Relaxed structures: P-6m2 NbN(10-11) on P-3m1 Ag2BaS2(0001)

6 cells of NbN(10-11) on 4 of Ag2BaS2(0001), with [10-1-2] along [1-100]; the film is strained by −1.6% and −1.9% in the plane and +1.0% along its normal. The learned potential PET-MAD placed the film on the substrate, for up to three pairs of terminations. DFT then relaxed up to 6 Å on each side of the interface, with the rest of the substrate held and the rest of the film rigid, and the same atoms of each slab alone.

The interface (32 Ag, 16 Ba, 42 N, 42 Nb and 32 S atoms), relaxed in r2SCAN+rVV10:
164
Lattice="0 7.5389 0 -8.7052 0 0 0 0 53.76" pbc="T T F"
Ag -6.527 1.256 6.619
Ag -2.175 1.256 6.619
Ag -8.704 5.025 6.619
Ag -4.351 5.025 6.619
S -8.704 2.513 7.091
S -4.351 2.513 7.091
S -6.528 6.282 7.091
S -2.175 6.282 7.091
Ba -8.703 0 9.02
Ba -4.35 0 9.02
Ba -6.527 3.77 9.02
Ba -2.174 3.77 9.02
S -6.526 1.255 10.863
S -2.174 1.255 10.863
S -8.703 5.025 10.863
S -4.35 5.025 10.863
Ag -4.353 2.513 11.747
Ag 0 2.513 11.747
Ag -6.529 6.282 11.747
Ag -2.176 6.282 11.747
Ag -6.529 1.256 13.527
Ag -2.176 1.256 13.527
Ag -4.353 5.026 13.527
Ag 0 5.026 13.527
S -4.353 2.513 14.395
S 0 2.513 14.395
S -6.529 6.282 14.395
S -2.176 6.282 14.395
Ba -4.353 0 16.239
Ba 0 0 16.239
Ba -6.529 3.77 16.239
Ba -2.176 3.77 16.239
S -6.529 1.256 18.082
S -2.176 1.256 18.082
S -4.353 5.026 18.082
S 0 5.026 18.082
Ag -4.353 2.513 18.95
Ag 0 2.513 18.95
Ag -6.529 6.282 18.95
Ag -2.176 6.282 18.95
Ag -6.529 1.256 20.73
Ag -2.176 1.256 20.73
Ag -4.353 5.026 20.73
Ag 0 5.026 20.73
S -4.353 2.513 21.598
S 0 2.513 21.598
S -6.529 6.282 21.598
S -2.176 6.282 21.598
Ba -4.353 0 23.442
Ba 0 0 23.442
Ba -6.529 3.77 23.442
Ba -2.176 3.77 23.442
S -6.529 1.256 25.285
S -2.176 1.256 25.285
S -4.353 5.026 25.285
S 0 5.026 25.285
Ag -4.353 2.513 26.153
Ag 0 2.513 26.153
Ag -6.529 6.282 26.153
Ag -2.176 6.282 26.153
Ag -6.529 1.256 27.933
Ag -2.176 1.256 27.933
Ag -4.353 5.026 27.933
Ag 0 5.026 27.933
S -4.304 2.445 28.815
S -0.053 2.566 28.788
S -2.229 6.214 28.815
S -6.483 6.335 28.787
Ba -0.026 0.015 30.439
Ba -6.511 3.784 30.439
Ba -2.284 3.724 30.848
Ba -4.257 7.494 30.843
S -6.601 1.239 32.086
S -8.644 5.008 32.086
S -2.562 1.455 33.162
S -3.998 5.225 33.16
Ag -8.353 2.849 33.358
Ag -5.198 2.929 33.378
Ag -6.904 6.622 33.359
Ag -1.354 6.697 33.378
Nb -4.015 1.306 35.403
Nb -1.084 1.312 35.378
Nb -6.898 1.351 35.365
Nb -8.367 5.121 35.365
Nb -5.476 5.082 35.379
Nb -2.545 5.077 35.403
N -3.998 3.429 35.815
N -6.908 3.482 35.828
N -1.124 3.476 35.812
N -5.435 7.245 35.813
N -2.562 7.198 35.815
N -8.358 7.252 35.828
Nb -8.362 3.009 37.314
Nb -5.456 3.002 37.326
Nb -2.555 2.994 37.331
Nb -6.904 6.778 37.315
Nb -4.004 6.763 37.332
Nb -1.105 6.772 37.326
N -6.907 1.39 37.622
N -4.004 1.374 37.643
N -1.103 1.384 37.638
N -2.556 5.143 37.643
N -8.359 5.159 37.622
N -5.458 5.154 37.638
Nb -8.356 0.9 39.252
Nb -5.459 0.9 39.258
Nb -2.554 0.9 39.257
Nb -6.909 4.669 39.252
Nb -4.007 4.669 39.257
Nb -1.101 4.669 39.258
N -8.358 3.059 39.572
N -5.458 3.059 39.576
N -2.555 3.06 39.578
N -6.908 6.828 39.572
N -4.005 6.829 39.578
N -1.102 6.829 39.576
Nb -6.907 2.567 41.184
Nb -4.006 2.567 41.184
Nb -1.104 2.567 41.184
Nb -8.358 6.336 41.184
Nb -5.456 6.336 41.184
Nb -2.555 6.336 41.184
N -8.358 0.958 41.504
N -5.456 0.958 41.504
N -2.555 0.958 41.504
N -6.907 4.727 41.504
N -4.006 4.727 41.504
N -1.104 4.727 41.504
Nb -6.907 0.46 43.107
Nb -4.005 0.46 43.107
Nb -1.103 0.46 43.107
Nb -8.358 4.23 43.107
Nb -5.456 4.23 43.107
Nb -2.554 4.23 43.107
N -6.908 2.624 43.422
N -4.006 2.624 43.422
N -1.105 2.624 43.422
N -8.359 6.394 43.422
N -5.457 6.394 43.422
N -2.556 6.394 43.422
Nb -8.357 2.131 45.05
Nb -5.455 2.131 45.05
Nb -2.553 2.131 45.05
Nb -6.906 5.9 45.05
Nb -4.004 5.9 45.05
Nb -1.103 5.9 45.05
N -6.904 0.51 45.347
N -4.003 0.51 45.347
N -1.101 0.51 45.347
N -8.355 4.28 45.347
N -5.453 4.28 45.347
N -2.552 4.28 45.347
Nb -6.9 3.751 46.947
Nb -3.998 3.751 46.947
Nb -1.097 3.751 46.947
Nb -8.351 7.52 46.947
Nb -5.449 7.52 46.947
Nb -2.548 7.52 46.947
N -8.357 2.257 47.193
N -5.455 2.257 47.193
N -2.554 2.257 47.193
N -6.906 6.027 47.193
N -4.005 6.027 47.193
N -1.103 6.027 47.193

The strained slab of P-6m2 NbN(10-11) alone (42 N and 42 Nb atoms), relaxed in r2SCAN+rVV10:
84
Lattice="0 7.5389 0 -8.7052 0 0 0 0 25.6" pbc="T T F"
Nb -6.912 1.347 6.881
Nb -4.01 1.347 6.881
Nb -1.108 1.347 6.881
Nb -8.363 5.116 6.881
Nb -5.461 5.116 6.881
Nb -2.559 5.116 6.881
N -6.912 3.45 7.248
N -4.01 3.45 7.248
N -1.108 3.45 7.248
N -8.363 7.219 7.248
N -5.461 7.219 7.248
N -2.559 7.219 7.248
Nb -8.363 2.988 8.796
Nb -5.461 2.988 8.796
Nb -2.559 2.988 8.796
Nb -6.912 6.757 8.796
Nb -4.01 6.757 8.796
Nb -1.108 6.757 8.796
N -6.912 1.371 9.091
N -4.01 1.371 9.091
N -1.108 1.371 9.091
N -8.363 5.141 9.091
N -5.461 5.141 9.091
N -2.559 5.141 9.091
Nb -8.363 0.893 10.724
Nb -5.461 0.893 10.724
Nb -2.559 0.893 10.724
Nb -6.912 4.663 10.724
Nb -4.01 4.663 10.724
Nb -1.108 4.663 10.724
N -8.363 3.05 11.041
N -5.461 3.05 11.041
N -2.559 3.05 11.041
N -6.912 6.82 11.041
N -4.01 6.82 11.041
N -1.108 6.82 11.041
Nb -6.912 2.554 12.652
Nb -4.01 2.554 12.652
Nb -1.108 2.554 12.652
Nb -8.363 6.323 12.652
Nb -5.461 6.323 12.652
Nb -2.559 6.323 12.652
N -8.363 0.945 12.972
N -5.461 0.945 12.972
N -2.559 0.945 12.972
N -6.912 4.714 12.972
N -4.01 4.714 12.972
N -1.108 4.714 12.972
Nb -6.911 0.448 14.575
Nb -4.01 0.448 14.575
Nb -1.108 0.448 14.575
Nb -8.362 4.217 14.575
Nb -5.46 4.217 14.575
Nb -2.559 4.217 14.575
N -6.913 2.612 14.89
N -4.011 2.612 14.89
N -1.109 2.612 14.89
N -8.364 6.381 14.89
N -5.462 6.381 14.89
N -2.56 6.381 14.89
Nb -8.361 2.118 16.518
Nb -5.46 2.118 16.518
Nb -2.558 2.118 16.518
Nb -6.91 5.887 16.518
Nb -4.009 5.887 16.518
Nb -1.107 5.887 16.518
N -6.909 0.498 16.815
N -4.007 0.498 16.815
N -1.105 0.498 16.815
N -8.36 4.267 16.815
N -5.458 4.267 16.815
N -2.556 4.267 16.815
Nb -6.905 3.738 18.415
Nb -4.003 3.738 18.415
Nb -1.101 3.738 18.415
Nb -8.355 7.507 18.415
Nb -5.454 7.507 18.415
Nb -2.552 7.507 18.415
N -8.362 2.244 18.661
N -5.46 2.244 18.661
N -2.558 2.244 18.661
N -6.911 6.014 18.661
N -4.009 6.014 18.661
N -1.107 6.014 18.661
